Relaxed structures from a DFT study of the gas-phase ligand exchange SiH3N(CH3)2 + Zn(C2H5)2 → SiH2(CH2CH3)(N(CH3)2) + ZnH(C2H5)

They can include metastable forms and fragments. Learned potentials proposed many of the starting structures.

The products' complex (6 C, 19 H, 1 N, 1 Si and 1 Zn atoms, singlet), relaxed in ωB97X-D3(BJ):
28
pbc="F F F"
C 1.152 1.203 2.031
H 1.544 2.237 2.071
H 0.472 1.048 2.882
H 2.005 0.512 2.138
N 0.442 0.933 0.774
C 1.333 1.09 -0.382
H 2.173 0.383 -0.308
H 0.79 0.868 -1.311
H 1.739 2.117 -0.449
Si -1.072 1.829 0.619
H -1.839 1.618 1.867
H -1.269 -1.082 2.161
H -0.745 3.283 0.498
Zn -0.097 -1.266 1.131
C 1.253 -2.313 0.123
H 2.258 -1.887 0.305
H 1.293 -3.324 0.567
C 1.027 -2.446 -1.392
H 0.055 -2.915 -1.621
H 1.031 -1.467 -1.902
H 1.8 -3.06 -1.888
C -1.996 1.282 -0.908
H -1.49 1.698 -1.795
H -2.976 1.789 -0.866
C -2.186 -0.233 -1.054
H -2.795 -0.481 -1.937
H -1.221 -0.75 -1.183
H -2.683 -0.665 -0.172

The reactants' complex (6 C, 19 H, 1 N, 1 Si and 1 Zn atoms, singlet), relaxed in ωB97X-D3(BJ):
28
pbc="F F F"
C 1.376 0.403 2.193
H 1.647 1.07 3.032
H 1.09 -0.577 2.602
H 2.262 0.255 1.558
N 0.273 0.953 1.396
C 0.633 2.232 0.776
H 1.505 2.093 0.115
H -0.205 2.602 0.167
H 0.893 3.002 1.526
Si -1.264 0.925 2.242
H -1.113 1.552 3.588
H -1.653 -0.494 2.423
H -2.262 1.684 1.461
Zn -0.087 -0.413 -0.468
C -1.937 0.041 -1.018
H -2.062 1.14 -1.055
H -2.658 -0.299 -0.25
C -2.323 -0.564 -2.378
H -1.655 -0.216 -3.184
H -2.253 -1.665 -2.369
H -3.354 -0.31 -2.684
C 1.663 -1.317 -0.657
H 1.87 -1.91 0.254
H 2.468 -0.557 -0.69
C 1.77 -2.224 -1.893
H 1.01 -3.024 -1.877
H 2.755 -2.719 -1.981
H 1.61 -1.661 -2.828
